Relaxed structures from a DFT study of a Si dangling bond (backed by two Ge and one Si) near the interface of HfO2/SiO2 on Si0.75Ge0.25(001) strained to Si

They can include metastable forms and reference structures, such as a clean host or a free molecule. Learned potentials proposed many of the starting structures, and made any amorphous part.

A reaction's end (Ge22H4Hf33O130Si100, charge +1, net moment 1 μB), relaxed in r2SCAN:
289
Lattice="10.8885 0 0 0 10.8885 0 1.0626 -0.3853 38.1647" pbc="T T T"
O 8.315 8.146 0.14
O 2.738 2.892 0.181
Si 4.044 3.881 0.225
Si 9.484 9.275 0.18
Si 1.629 1.716 0.308
Si 8.975 3.542 0.328
Si 2.014 7.103 0.265
Si 4.088 9.423 0.255
Si 7.197 7.003 0.393
Si 7.414 1.747 0.461
Si 0.256 8.155 1.483
Ge 2.855 0.066 1.55
Si 8.508 0.052 1.62
Ge 10.729 2.565 1.55
Si 5.643 2.766 1.606
Si 3.174 5.61 1.605
Ge 5.604 8.227 1.622
Ge 8.321 5.386 1.683
H 0.606 3.945 2.043
Si 4.306 1.367 2.95
Si 9.829 6.786 2.929
Si 1.523 9.537 2.96
Ge 7.038 9.623 2.982
Si 6.919 4.094 3.096
Ge 1.784 4.417 3.142
Si 4.38 6.878 3.138
Si 9.708 1.292 3.22
Ge 8.415 8.147 4.339
Si 5.631 0.05 4.388
Ge 2.949 2.697 4.383
Si 8.324 2.75 4.44
Si 2.916 8.237 4.381
Si 0.261 -0.036 4.463
Si 5.672 5.488 4.501
Si 0.2 5.561 4.473
Si 1.567 1.372 5.823
Si 6.974 1.389 5.77
Si 4.267 4.131 5.783
Si 9.739 4.108 5.789
Si 7.051 6.837 5.828
Si 1.578 6.901 5.785
Si 9.74 9.527 5.769
Si 4.293 9.57 5.783
Ge 8.358 0.014 7.137
Si 2.969 0.061 7.177
Si 0.204 2.748 7.175
Ge 5.609 2.739 7.157
Ge 2.91 5.5 7.168
Si 8.417 5.489 7.181
Si 5.662 8.205 7.169
Ge 11.067 8.181 7.193
Si 9.734 1.379 8.536
Si 4.29 1.391 8.598
Si 1.546 4.121 8.555
Ge 7.003 4.138 8.55
Si 4.323 6.834 8.554
Si 9.726 6.817 8.611
Si 7.011 9.548 8.566
Ge 1.575 9.591 8.561
Si 5.69 0.041 9.937
Si 11.037 0.02 9.926
Si 2.947 2.81 9.913
Ge 8.355 2.71 9.958
Si 5.635 5.483 9.956
Si 11.097 5.461 9.957
Ge 2.965 8.187 9.964
Si 8.36 8.198 9.953
Si 1.552 1.414 11.146
Si 9.701 4.126 11.292
Si 1.561 6.817 11.335
Si 6.985 6.844 11.301
Si 4.375 9.575 11.296
Si 6.997 1.353 11.405
Si 4.31 4.127 11.368
Si 9.694 9.556 11.363
Ge 2.958 0.118 12.516
Ge 11.052 2.672 12.558
Si 2.974 5.545 12.713
Ge 8.332 5.485 12.704
Si 11.094 8.189 12.69
Si 8.331 -0.015 12.808
Si 5.658 2.74 12.772
Ge 5.68 8.203 12.761
Ge 1.56 4.083 13.896
Si 1.645 9.604 13.879
Si 4.284 1.339 14.088
Si 9.764 1.326 14.074
Si 9.742 6.857 14.089
Si 6.981 4.109 14.17
Si 4.233 6.92 14.195
Ge 7.031 9.533 14.364
Si 2.635 2.509 15.242
Si 10.916 5.22 15.248
Si 0.539 0.178 15.307
Si 8.706 2.972 15.333
Si 3.251 8.775 15.364
Si 5.048 10.425 15.415
Si 5.832 5.761 15.46
Si 8.249 7.838 15.638
O 1.562 1.379 15.74
O 9.813 4.106 15.801
O 7.057 6.756 15.883
H 0.799 5.831 16.349
O 3.059 3.31 16.583
O 8.167 2.191 16.661
O 11.178 10.24 16.704
H 5.289 -0.028 16.82
O 2.459 8.643 16.823
O 5.107 5.412 16.875
O 8.893 8.075 17.13
Si 1.263 9.358 17.686
O 6.461 3.542 18.037
Si 2.584 3.38 18.131
Si 7.847 2.711 18.165
O 1.057 3.971 18.23
O 10.025 5.903 18.156
Si 5.306 4.648 18.281
Si 9.778 7.49 18.372
O 11.209 8.245 18.383
O 9.215 3.463 18.649
O 2.677 1.898 18.742
O 3.817 4.221 18.797
Si 10.492 4.483 18.812
O 1.955 10.264 18.83
O 7.438 1.492 19.117
O 5.948 5.569 19.448
Si 2.058 0.753 19.684
O 8.992 7.726 19.796
O 11.444 1.27 20.044
O 6.658 10.06 20.134
Si 7.522 0.536 20.407
O 10.718 4.728 20.381
O 9.118 0.248 20.589
O 2.921 0.559 21.03
Si 6.38 5.177 20.964
Si 10.38 1.022 21.21
O 7.824 4.518 21.232
Si 9.186 7.98 21.391
Hf 5.99 8.789 21.466
O 5.276 4.143 21.588
O 6.376 6.648 21.669
O 10.358 8.942 21.74
O 7.065 1.202 21.798
O 3.243 5.741 21.819
Hf 9.707 4.451 21.99
O 4.142 8.214 22.046
O 10.02 2.405 22.055
O 9.312 6.569 22.242
O 7.845 8.562 22.216
O 2.843 3.125 22.319
Si 3.88 4.348 22.346
O 1.541 7.682 22.304
O 11.035 0.267 22.489
Si 3.004 7.167 22.526
O 5.383 10.263 22.729
Hf 3.137 1.018 22.942
O 11.283 4.801 23.302
Hf 0.685 9.218 23.278
O 2.575 9.94 23.443
Hf 7.569 6.621 23.493
Hf 6.569 0.834 23.687
O 4.892 1.941 23.737
O 1.58 1.798 23.89
O 3.832 4.581 24.005
O 6.46 4.991 23.978
Hf 10.425 1.524 24.11
O 8.85 4.846 24.107
O 8.398 1.966 24.16
O 3.334 7.187 24.203
O 5.869 7.596 24.203
Hf 1.836 3.812 24.327
Hf 4.428 9.174 24.278
O 11.451 7.81 24.814
Hf 10.42 6.014 24.889
O 8.719 7.433 24.948
O 10.626 10.586 24.886
O 6.21 10.129 25.043
Hf 5.027 5.904 25.141
O 3.704 0.319 25.212
Hf 7.493 3.588 25.168
O 10.987 3.058 25.413
O 1.368 5.461 25.624
O 6.569 1.652 25.7
Hf 4.53 2.182 25.871
O 2.704 2.994 26.055
O 5.577 3.993 26.09
Hf 2.144 7.299 26.161
O 3.704 8.754 26.182
O 6.688 6.252 26.485
O 3.747 6.004 26.666
O 8.594 9.746 26.677
O 9.779 5.972 26.767
Hf 6.811 -0.267 26.905
Hf 8.286 7.565 26.939
Hf 10.512 10.401 26.936
O 1.444 0.758 27.008
O 1.267 9.099 27.021
O 7.983 3.734 27.064
Hf 3.01 10.456 27.052
O 9.912 1.433 27.183
Hf 0.925 2.697 27.305
O 4.675 0.875 27.507
O 6.485 8.795 27.711
Hf 6.495 4.894 28.047
O 1.924 6.877 28.224
O 9.96 7.917 28.179
O 7.25 1.108 28.343
O 10.373 3.89 28.368
Hf 8.861 2.468 28.526
O 2.226 3.766 28.477
O 4.889 3.65 28.617
Hf 3.363 5.448 28.644
O 8.013 6.139 28.712
Hf 9.945 5.832 28.899
O 5.206 6.369 29.006
O 2.761 9.69 29.013
O 10.607 10.309 29.025
Hf 0.822 8.488 29.125
Hf 5.58 1.853 29.35
O 0.903 1.848 29.509
Hf 5.749 8.307 29.537
O 7.284 3.443 29.559
O 5.387 10.46 29.809
O 3.712 1.486 30.053
O 11.05 6.915 30.276
O 9.253 1.844 30.426
Hf 2.338 2.947 30.356
O 2.874 5.095 30.535
O 7.365 8.173 30.519
Hf 10.882 0.465 30.729
Hf 3.583 10.338 30.664
O 9.528 4.612 30.945
O 0.919 9.338 31.036
O 4.392 8.452 31.051
O 5.847 2.46 31.396
Hf 7.914 3.217 31.535
O 1.937 0.834 31.747
O 1.054 3.657 31.84
Si 7.697 8.389 32.083
O 3.505 3.369 32.215
Si 10.574 4.465 32.158
O 7.056 4.899 32.225
Hf 11.151 7.841 32.277
O 9.875 0.064 32.432
O 2.384 7.193 32.416
O 9.159 7.836 32.362
O 7.445 9.941 32.441
Hf 2.509 5.166 32.606
Si 4.824 2.578 32.661
O 7.816 1.698 32.806
O 11.229 5.793 32.793
O 6.495 7.572 32.914
O 3.198 9.823 32.865
Si 8.399 0.223 33.061
Si 2.731 0.462 33.135
O 4.242 1.109 33.065
O 4.715 5.926 33.097
Hf 4.045 7.937 33.103
Si 6.365 5.918 33.234
O 9.788 3.564 33.295
O 5.427 3.303 34.001
O 11.201 8.685 34.085
O 1.884 0.798 34.436
O 2.43 5.157 34.583
O 7.185 5.803 34.65
O 8.241 0.014 34.687
Si 9.967 3.397 34.944
O 3.409 7.584 34.974
O 11.486 2.861 35.36
O 9.264 7.426 35.403
O 8.779 2.442 35.46
O 3.477 2.521 35.513
Si 5.102 2.769 35.514
O 9.605 4.858 35.529
Si 10.761 8.101 35.507
Si 1.951 1.929 35.595
Si 8.468 6.032 35.622
Si 2.439 6.418 35.585
Si 7.775 1.18 35.695
O 6.167 1.529 35.655
O 11.823 6.949 35.907
O 5.437 3.746 36.789
O 10.809 9.193 36.755
O 1.93 1.154 37.029
O 2.869 5.861 37.068
O 7.815 6.011 37.118
O 8.042 0.673 37.207
H 5.809 9.622 37.225
O 4.023 7.958 37.945

A reaction's end (Ge22H4Hf33O130Si100, charge +1, net moment 1 μB), relaxed in r2SCAN:
289
Lattice="10.8885 0 0 0 10.8885 0 1.0626 -0.3853 38.1647" pbc="T T T"
O 2.864 2.764 0.102
Si 4.07 3.862 0.213
O 8.413 7.999 0.219
Si 9.507 9.237 0.21
Si 1.603 1.764 0.337
Si 2.036 7.062 0.268
Si 7.019 7.22 0.282
Si 4.019 9.473 0.26
Si 9.13 3.505 0.366
Si 7.483 1.744 0.468
H 7.235 5.979 1.212
Si 0.301 8.147 1.49
Si 8.543 0.031 1.623
Ge 2.798 0.089 1.57
Si 5.694 2.758 1.601
Si 3.101 5.514 1.619
Ge 0.059 2.801 1.737
Ge 5.528 8.339 1.671
Ge 8.538 5.169 1.901
Si 4.309 1.375 2.947
Ge 1.58 4.23 2.984
Si 9.87 6.84 2.977
Si 1.55 9.512 2.992
Ge 7.059 9.651 3.004
Si 4.369 6.803 3.091
Si 9.797 1.287 3.152
Si 6.938 3.99 3.192
Si 5.628 0.053 4.398
Ge 2.943 2.74 4.353
Si 0.231 5.503 4.446
Si 2.949 8.186 4.377
Ge 8.411 8.156 4.364
Si 8.389 2.653 4.471
Si 5.692 5.473 4.501
Si 0.283 10.841 4.468
Si 6.992 1.348 5.796
Si 1.608 1.367 5.805
Si 4.279 4.111 5.773
Si 9.759 4.087 5.789
Si 7.063 6.818 5.837
Si 1.592 6.855 5.768
Si 4.308 9.542 5.78
Si 9.762 9.523 5.78
Si 2.984 0.04 7.169
Ge 8.375 -0.017 7.164
Si 0.233 2.726 7.17
Ge 5.626 2.727 7.152
Ge 2.93 5.477 7.168
Si 8.432 5.463 7.181
Ge 0.202 8.151 7.178
Si 5.676 8.188 7.176
Si 9.756 1.365 8.537
Si 4.31 1.369 8.59
Si 1.567 4.098 8.556
Ge 7.016 4.119 8.553
Si 4.335 6.816 8.556
Si 9.745 6.795 8.604
Si 7.027 9.519 8.581
Ge 1.589 9.569 8.552
Si 5.706 0.024 9.938
Si 11.054 -0.002 9.923
Si 2.967 2.786 9.911
Ge 8.373 2.693 9.958
Si 11.115 5.441 9.953
Si 5.649 5.465 9.957
Ge 2.978 8.172 9.963
Si 8.38 8.17 9.958
Si 1.569 1.392 11.144
Si 9.717 4.109 11.292
Si 1.576 6.8 11.333
Si 7.001 6.822 11.304
Si 4.388 9.559 11.296
Si 7.015 1.336 11.404
Si 4.325 4.107 11.368
Si 9.711 9.536 11.363
Ge 2.973 0.101 12.52
Ge 11.068 2.653 12.555
Si 2.989 5.526 12.711
Ge 8.348 5.465 12.707
Si 11.11 8.17 12.69
Si 8.348 -0.033 12.807
Si 5.675 2.723 12.773
Ge 5.694 8.186 12.759
Ge 1.573 4.066 13.893
Si 1.658 9.587 13.881
Si 4.299 1.324 14.09
Si 9.778 1.311 14.073
Si 9.757 6.841 14.09
Si 6.995 4.093 14.172
Si 4.246 6.905 14.193
Ge 7.044 9.517 14.361
Si 2.647 2.495 15.242
Si 10.931 5.203 15.248
Si 0.552 0.163 15.306
Si 8.72 2.957 15.334
Si 3.264 8.76 15.367
Si 5.063 10.409 15.416
Si 5.844 5.748 15.458
Si 8.261 7.824 15.637
O 1.577 1.363 15.741
O 9.829 4.09 15.803
O 7.071 6.74 15.884
H 0.816 5.812 16.35
O 3.065 3.3 16.583
O 8.179 2.18 16.663
O 11.189 10.227 16.704
H 5.307 -0.046 16.821
O 2.473 8.633 16.828
O 5.114 5.403 16.872
O 8.903 8.068 17.128
Si 1.274 9.347 17.687
O 6.47 3.538 18.034
Si 2.59 3.371 18.131
Si 7.854 2.704 18.163
O 1.064 3.963 18.235
O 10.031 5.895 18.154
Si 5.312 4.641 18.278
Si 9.786 7.483 18.37
O 11.219 8.235 18.385
O 2.681 1.89 18.742
O 9.221 3.456 18.653
O 3.825 4.212 18.795
Si 10.498 4.477 18.812
O 1.96 10.255 18.834
O 7.441 1.487 19.116
O 5.95 5.563 19.446
Si 2.06 0.746 19.684
O 8.999 7.72 19.794
O 11.444 1.265 20.041
O 6.657 10.059 20.134
Si 7.522 0.534 20.407
O 10.72 4.727 20.382
O 9.118 0.246 20.593
O 2.919 0.558 21.032
Si 6.378 5.175 20.964
Si 10.381 1.021 21.209
O 7.821 4.519 21.237
Si 9.186 7.978 21.389
Hf 5.987 8.788 21.465
O 5.273 4.143 21.589
O 6.37 6.648 21.668
O 10.355 8.945 21.742
O 7.063 1.202 21.797
O 3.241 5.743 21.82
Hf 9.706 4.452 21.988
O 4.138 8.217 22.046
O 10.02 2.405 22.053
O 9.312 6.569 22.243
O 7.844 8.559 22.212
O 2.838 3.128 22.32
Si 3.877 4.35 22.347
O 1.538 7.683 22.305
O 11.038 0.27 22.49
Si 3 7.169 22.526
O 5.382 10.264 22.728
Hf 3.132 1.021 22.943
O 11.279 4.804 23.303
Hf 0.682 9.221 23.278
O 2.572 9.942 23.445
Hf 7.566 6.622 23.49
Hf 6.565 0.838 23.684
O 4.888 1.945 23.734
O 1.577 1.803 23.893
O 3.828 4.582 24.006
O 6.455 4.994 23.98
Hf 10.421 1.528 24.108
O 8.846 4.849 24.107
O 8.394 1.97 24.16
O 3.33 7.189 24.203
O 5.866 7.599 24.201
Hf 1.832 3.817 24.328
Hf 4.426 9.177 24.276
O 11.446 7.814 24.814
Hf 10.415 6.018 24.888
O 8.713 7.436 24.947
O 10.62 10.59 24.886
O 6.205 10.134 25.042
Hf 5.023 5.909 25.141
O 3.699 0.327 25.211
Hf 7.489 3.592 25.168
O 10.981 3.062 25.413
O 1.363 5.466 25.625
O 6.564 1.658 25.698
Hf 4.525 2.189 25.867
O 2.699 2.999 26.057
O 5.572 3.999 26.094
Hf 2.139 7.305 26.161
O 3.698 8.76 26.18
O 6.68 6.261 26.488
O 3.742 6.011 26.666
O 8.588 9.751 26.676
O 9.772 5.978 26.767
Hf 6.807 -0.259 26.902
Hf 8.28 7.571 26.938
Hf 10.506 10.407 26.935
O 1.437 0.764 27.01
O 1.262 9.107 27.02
Hf 3.005 10.464 27.05
O 7.977 3.742 27.064
O 9.905 1.438 27.183
Hf 0.919 2.704 27.305
O 4.667 0.886 27.506
O 6.473 8.808 27.712
Hf 6.488 4.903 28.049
O 1.916 6.884 28.223
O 9.957 7.926 28.176
O 7.242 1.115 28.344
O 10.366 3.897 28.368
Hf 8.853 2.476 28.522
O 2.217 3.775 28.477
O 4.88 3.664 28.623
Hf 3.359 5.456 28.642
O 8.009 6.147 28.713
Hf 9.941 5.841 28.898
O 5.199 6.383 29.008
O 2.757 9.699 29.012
O 10.601 10.316 29.025
Hf 0.818 8.497 29.123
Hf 5.569 1.859 29.35
O 0.896 1.857 29.512
Hf 5.737 8.324 29.537
O 7.275 3.448 29.555
O 5.373 10.477 29.815
O 3.699 1.497 30.054
O 11.041 6.93 30.278
O 9.245 1.854 30.425
Hf 2.329 2.96 30.357
O 2.862 5.109 30.532
O 7.358 8.2 30.512
Hf 10.874 0.475 30.729
Hf 3.566 10.353 30.669
O 9.521 4.624 30.944
O 0.921 9.352 31.035
O 4.381 8.469 31.055
O 5.841 2.459 31.397
Hf 7.907 3.224 31.529
O 1.923 0.85 31.758
O 1.046 3.673 31.842
Si 7.689 8.407 32.078
O 3.503 3.383 32.211
Si 10.566 4.484 32.158
O 7.032 4.912 32.19
Hf 11.143 7.859 32.276
O 9.868 0.069 32.431
O 2.372 7.209 32.416
O 9.15 7.853 32.36
O 7.434 9.956 32.451
Hf 2.505 5.18 32.6
Si 4.818 2.586 32.662
O 7.818 1.714 32.809
O 11.218 5.813 32.793
O 6.483 7.585 32.9
O 3.181 9.837 32.876
Si 8.395 0.237 33.066
Si 2.717 0.478 33.148
O 4.23 1.12 33.068
O 4.699 5.94 33.083
Hf 4.031 7.955 33.103
Si 6.348 5.929 33.202
O 9.777 3.593 33.3
O 5.426 3.307 34.001
O 11.195 8.704 34.089
O 1.881 0.816 34.457
O 2.424 5.164 34.574
O 7.184 5.805 34.609
O 8.243 0.032 34.693
Si 9.964 3.419 34.946
O 3.403 7.591 34.975
O 11.483 2.893 35.355
O 9.251 7.444 35.386
O 3.477 2.539 35.515
O 8.78 2.464 35.464
Si 5.104 2.782 35.52
O 9.586 4.876 35.545
Si 10.755 8.105 35.503
Si 1.946 1.956 35.611
Si 8.456 6.051 35.58
Si 2.433 6.421 35.581
Si 7.782 1.199 35.702
O 6.173 1.541 35.666
O 11.814 6.949 35.894
O 5.461 3.773 36.778
O 10.77 9.163 36.779
O 1.887 1.214 37.058
O 2.859 5.853 37.057
O 7.757 6.09 37.066
O 8.078 0.698 37.211
H 5.762 9.654 37.234
O 4.045 7.922 37.951

A reaction's end (Ge22H4Hf33O130Si100, charge +1, net moment 1 μB), relaxed in r2SCAN:
289
Lattice="10.8885 0 0 0 10.8885 0 1.0626 -0.3853 38.1647" pbc="T T T"
O 2.859 2.764 0.096
Si 4.072 3.851 0.208
O 8.444 7.987 0.226
Si 9.507 9.231 0.205
Si 1.617 1.74 0.326
Si 9.118 3.385 0.318
Si 2.072 7.058 0.267
Si 4.112 9.411 0.265
Si 7.155 7.024 0.363
Si 7.465 1.677 0.454
Ge 2.861 0.065 1.537
Ge 8.03 5.119 1.452
Si 0.359 8.207 1.472
Si 8.53 -0.004 1.632
Si 5.683 2.726 1.589
Si 3.112 5.505 1.625
Ge 0.066 2.784 1.719
Ge 5.607 8.22 1.655
H 9.366 5.905 2.128
Si 4.3 1.373 2.952
Ge 1.566 4.234 2.968
Si 1.587 9.553 2.997
Ge 7.035 9.625 2.997
Si 9.781 1.293 3.133
Si 4.362 6.808 3.105
Si 10.023 6.997 3.092
Si 6.9 4.01 3.171
Ge 2.93 2.746 4.349
Si 5.632 0.057 4.393
Si 8.39 2.692 4.432
Si 2.956 8.203 4.384
Ge 8.393 8.175 4.38
Si 0.281 -0.025 4.459
Si 0.271 5.512 4.477
Si 5.67 5.473 4.508
Si 1.604 1.375 5.808
Si 7.005 1.371 5.77
Si 4.273 4.106 5.781
Si 9.756 4.101 5.784
Si 7.061 6.808 5.841
Si 1.624 6.87 5.792
Si 9.775 9.534 5.781
Si 4.317 9.554 5.785
Ge 5.63 2.723 7.148
Si 2.984 0.047 7.171
Ge 8.382 0.005 7.152
Si 0.232 2.739 7.167
Ge 2.947 5.48 7.186
Si 8.434 5.466 7.187
Ge 0.208 8.157 7.182
Si 5.685 8.194 7.176
Si 9.759 1.378 8.537
Si 4.312 1.375 8.591
Si 1.565 4.108 8.559
Ge 7.014 4.12 8.553
Si 4.348 6.825 8.565
Si 9.747 6.803 8.607
Si 7.034 9.535 8.573
Ge 1.592 9.577 8.556
Si 5.709 0.029 9.937
Si 11.057 0.008 9.923
Si 2.968 2.795 9.91
Ge 8.374 2.7 9.96
Si 11.115 5.45 9.957
Si 5.656 5.471 9.963
Ge 2.982 8.179 9.966
Si 8.383 8.184 9.955
Si 1.573 1.4 11.145
Si 9.718 4.116 11.293
Si 1.579 6.807 11.335
Si 7.008 6.831 11.305
Si 4.393 9.565 11.297
Si 7.016 1.341 11.405
Si 4.327 4.114 11.369
Si 9.714 9.546 11.363
Ge 2.977 0.108 12.52
Ge 11.07 2.659 12.555
Si 2.991 5.533 12.712
Ge 8.352 5.473 12.709
Si 11.112 8.178 12.69
Si 8.348 -0.027 12.808
Si 5.675 2.728 12.773
Ge 5.697 8.192 12.759
Ge 1.575 4.072 13.894
Si 1.661 9.594 13.88
Si 4.302 1.33 14.092
Si 9.779 1.317 14.073
Si 9.76 6.848 14.092
Si 6.997 4.1 14.171
Si 4.248 6.911 14.194
Ge 7.045 9.523 14.363
Si 2.648 2.5 15.242
Si 10.933 5.209 15.249
Si 0.553 0.168 15.305
Si 8.721 2.963 15.333
Si 3.266 8.765 15.366
Si 5.064 10.415 15.417
Si 5.845 5.753 15.458
Si 8.263 7.83 15.637
O 1.578 1.367 15.74
O 9.83 4.095 15.802
O 7.073 6.744 15.884
H 0.818 5.816 16.352
O 3.063 3.305 16.584
O 8.178 2.184 16.66
O 11.189 10.229 16.701
H 5.308 -0.042 16.823
O 2.473 8.637 16.826
O 5.113 5.407 16.87
O 8.904 8.074 17.128
Si 1.273 9.351 17.686
O 6.466 3.54 18.029
Si 2.587 3.376 18.132
Si 7.851 2.707 18.162
O 1.061 3.968 18.234
O 10.029 5.899 18.152
Si 5.311 4.644 18.277
Si 9.786 7.487 18.371
O 11.219 8.238 18.383
O 9.218 3.461 18.65
O 2.678 1.895 18.744
O 3.822 4.217 18.794
Si 10.495 4.481 18.812
O 1.959 10.26 18.831
O 7.438 1.49 19.114
O 5.95 5.565 19.444
Si 2.056 0.75 19.684
O 8.996 7.724 19.792
O 11.44 1.266 20.04
O 6.652 10.062 20.132
Si 7.517 0.536 20.406
O 10.715 4.73 20.381
O 9.113 0.248 20.591
O 2.915 0.559 21.032
Si 6.373 5.177 20.964
Si 10.376 1.023 21.208
O 7.816 4.519 21.236
Si 9.181 7.981 21.389
Hf 5.981 8.791 21.464
O 5.266 4.146 21.587
O 6.365 6.65 21.666
O 10.349 8.947 21.741
O 7.058 1.204 21.795
O 3.233 5.744 21.818
Hf 9.7 4.454 21.988
O 4.132 8.217 22.044
O 10.015 2.407 22.052
O 9.306 6.571 22.241
O 7.838 8.561 22.21
O 2.832 3.129 22.319
Si 3.87 4.351 22.346
O 1.532 7.685 22.303
O 11.032 0.272 22.489
Si 2.994 7.171 22.525
O 5.376 10.265 22.727
Hf 3.126 1.023 22.944
O 11.273 4.806 23.303
Hf 0.676 9.222 23.278
O 2.566 9.943 23.444
Hf 7.56 6.624 23.489
Hf 6.559 0.84 23.683
O 4.882 1.946 23.733
O 1.57 1.805 23.892
O 3.822 4.584 24.005
O 6.449 4.996 23.979
Hf 10.415 1.529 24.108
O 8.84 4.85 24.106
O 8.388 1.971 24.158
O 3.325 7.191 24.201
O 5.859 7.601 24.199
Hf 1.826 3.818 24.328
Hf 4.419 9.179 24.275
O 11.44 7.814 24.813
Hf 10.408 6.019 24.889
O 8.707 7.437 24.947
O 10.614 10.591 24.885
O 6.198 10.136 25.041
Hf 5.017 5.911 25.14
O 3.693 0.328 25.209
Hf 7.482 3.593 25.166
O 10.975 3.063 25.413
O 1.357 5.467 25.625
O 6.558 1.659 25.697
Hf 4.518 2.19 25.867
O 2.692 3 26.057
O 5.565 4 26.091
Hf 2.133 7.305 26.16
O 3.691 8.761 26.179
O 6.674 6.262 26.487
O 3.735 6.011 26.665
O 8.582 9.75 26.675
O 9.766 5.978 26.767
Hf 6.801 -0.259 26.901
Hf 8.274 7.57 26.938
Hf 10.499 10.407 26.934
O 1.43 0.765 27.008
O 1.255 9.107 27.019
Hf 2.998 10.465 27.048
O 7.969 3.743 27.062
O 9.897 1.438 27.182
Hf 0.911 2.703 27.306
O 4.659 0.886 27.505
O 6.465 8.808 27.711
Hf 6.481 4.902 28.047
O 1.91 6.884 28.222
O 9.949 7.924 28.177
O 7.233 1.115 28.342
O 10.358 3.897 28.369
Hf 8.845 2.475 28.522
O 2.21 3.773 28.477
O 4.873 3.663 28.619
Hf 3.351 5.454 28.642
O 8.002 6.145 28.712
Hf 9.934 5.841 28.899
O 5.191 6.381 29.006
O 2.75 9.698 29.01
O 10.593 10.315 29.023
Hf 0.811 8.496 29.123
Hf 5.56 1.858 29.349
O 0.886 1.858 29.509
Hf 5.726 8.323 29.534
O 7.267 3.449 29.554
O 5.365 10.477 29.813
O 3.69 1.498 30.052
O 11.035 6.928 30.277
O 9.236 1.853 30.422
Hf 2.317 2.959 30.359
O 2.852 5.108 30.532
O 7.346 8.189 30.508
Hf 10.865 0.475 30.726
Hf 3.558 10.353 30.668
O 9.513 4.62 30.954
O 0.915 9.351 31.033
O 4.373 8.47 31.054
O 5.832 2.459 31.394
Hf 7.897 3.228 31.527
O 1.914 0.851 31.754
O 1.036 3.671 31.849
Si 7.679 8.407 32.072
O 3.494 3.384 32.21
Si 10.556 4.481 32.17
O 7.023 4.914 32.191
Hf 11.136 7.859 32.277
O 9.86 0.067 32.427
O 2.366 7.208 32.416
O 9.143 7.859 32.355
O 7.424 9.96 32.429
Hf 2.496 5.18 32.602
Si 4.809 2.586 32.659
O 7.811 1.716 32.805
O 11.211 5.813 32.797
O 6.477 7.587 32.901
O 3.171 9.837 32.872
Si 8.384 0.235 33.054
Si 2.708 0.478 33.144
O 4.221 1.12 33.064
O 4.693 5.943 33.085
Hf 4.024 7.955 33.103
Si 6.343 5.931 33.207
O 9.768 3.593 33.316
O 5.418 3.306 33.998
O 11.192 8.7 34.089
O 1.871 0.816 34.452
O 2.42 5.166 34.577
O 7.175 5.803 34.613
O 8.225 0.019 34.678
Si 9.95 3.412 34.961
O 3.395 7.594 34.975
O 11.475 2.889 35.363
O 9.251 7.433 35.377
O 8.775 2.438 35.477
O 3.468 2.539 35.514
Si 5.096 2.778 35.516
Si 10.748 8.1 35.503
Si 1.939 1.952 35.61
O 9.562 4.862 35.569
Si 8.44 6.052 35.598
Si 2.428 6.424 35.583
Si 7.765 1.177 35.697
O 6.16 1.534 35.659
O 11.81 6.948 35.901
O 5.458 3.768 36.775
O 10.768 9.164 36.775
O 1.89 1.199 37.053
O 2.857 5.857 37.06
O 7.742 6.111 37.074
O 8.037 0.644 37.2
H 5.842 9.609 37.24
O 4.095 7.902 37.945
